Relaxed structures from a DFT study of the gas-phase ligand exchange SnCl2 + Zn(C2H5)2 → Sn(C2H5)Cl + Zn(C2H5)Cl

They can include metastable forms and fragments. Learned potentials proposed many of the starting structures.

A free molecule (2 C, 1 Cl, 5 H and 1 Sn atoms, singlet), relaxed in ωB97X-D3(BJ):
9
pbc="F F F"
Sn -1.213 1.241 1.361
C 0.183 0.745 -0.224
H 1.198 0.939 0.167
H 0.024 1.443 -1.064
C 0.059 -0.713 -0.686
H -0.948 -0.936 -1.079
H 0.25 -1.41 0.145
H 0.775 -0.95 -1.49
Cl -0.328 -0.359 2.87

The products' complex (4 C, 2 Cl, 10 H, 1 Sn and 1 Zn atoms, singlet), relaxed in ωB97X-D3(BJ):
18
pbc="F F F"
Sn 0.466 3.119 1.246
Cl 2.025 2.113 -0.559
Cl 0.757 0.799 2.317
Zn 1.395 0.018 0.202
C -1.306 2.451 0.155
H -1.476 3.227 -0.614
H -2.137 2.559 0.877
C -1.337 1.062 -0.479
H -0.554 0.947 -1.248
H -1.212 0.266 0.276
H -2.295 0.855 -0.987
C 1.429 -1.823 -0.468
H 2.428 -2.248 -0.267
H 1.329 -1.801 -1.567
C 0.341 -2.709 0.153
H 0.431 -2.757 1.251
H 0.385 -3.747 -0.222
H -0.671 -2.331 -0.068

The reactants' complex (4 C, 2 Cl, 10 H, 1 Sn and 1 Zn atoms, singlet), relaxed in ωB97X-D3(BJ):
18
pbc="F F F"
Sn -0.807 -2.662 -0.999
Cl -0.474 -0.651 -2.216
Cl -1.568 -1.566 0.966
Zn 0.342 0.553 0.34
C 1.969 -0.565 0.518
H 2.272 -0.506 1.579
H 2.772 -0.052 -0.043
C 1.944 -2.034 0.1
H 1.197 -2.613 0.681
H 2.896 -2.57 0.262
H 1.747 -2.146 -0.987
C -0.932 2.041 0.458
H -1.236 2.115 1.519
H -0.398 2.986 0.245
C -2.181 1.941 -0.427
H -2.742 1.011 -0.236
H -2.88 2.782 -0.264
H -1.922 1.938 -1.499
